Relaxed surfaces of CoNi2 (R-3m)

Miller indices refer to the conventional cell with roughly a = 2.5 Å, c = 18.3 Å. A slab's termination, or an adsorbate's site, needn't be the most stable one. Unless it was free, the lattice is the bulk crystal's, which may come from another functional.

A (0001) slab (2 Co and 4 Ni atoms, net moment 6.3 μB), relaxed in RPBE:
6
Lattice="2.5093 0 0 -1.2547 2.1731 0 0 0 24.2843" pbc="T T F"
Ni 0 0 7.034
Co 0 1.449 9.049
Ni 1.255 0.724 11.099
Ni 0 1.449 13.185
Co 1.255 0.724 15.235
Ni 0 0 17.25

A (0001) slab with O added as an adsorbate (14 Co, 28 Ni and 1 O atoms, net moment 44.4 μB), relaxed in RPBE with the first 21 atoms held:
43
Lattice="-1.2547 6.5194 0 -6.2733 2.1731 0 0 0 24.2843" pbc="T T F"
Ni 0 0 5.784
Ni -3.764 2.173 5.784
Ni -1.255 2.173 5.784
Ni -5.019 4.346 5.784
Ni -2.509 4.346 5.784
Ni -6.273 6.519 5.784
Ni -3.764 6.519 5.784
Co -2.509 1.449 7.799
Co -6.273 3.622 7.799
Co -3.764 3.622 7.799
Co -1.255 3.622 7.799
Co -5.019 5.795 7.799
Co -2.509 5.795 7.799
Co -6.273 7.968 7.799
Ni -1.255 0.724 9.849
Ni -5.019 2.897 9.849
Ni -2.509 2.897 9.849
Ni -6.273 5.071 9.849
Ni -3.764 5.071 9.849
Ni -1.255 5.071 9.849
Ni -5.019 7.244 9.849
Ni -2.514 1.45 11.931
Ni -6.27 3.625 11.931
Ni -3.764 3.622 11.939
Ni -1.255 3.622 11.936
Ni -5.019 5.795 11.936
Ni -2.508 5.791 11.931
Ni -6.273 7.968 11.936
Co -1.255 0.724 13.933
Co -5.029 2.891 13.986
Co -2.498 2.892 13.986
Co -6.289 5.061 13.988
Co -3.765 5.083 13.986
Co -1.256 5.089 13.988
Co -5.002 7.235 13.988
Ni -3.799 2.183 15.972
Ni -2.5 4.31 15.972
Ni -4.992 4.372 15.972
Ni -6.273 6.519 15.976
Ni -6.244 2.164 16.079
Ni -1.262 2.203 16.079
Ni -3.786 6.498 16.079
O -1.255 0.724 17.213
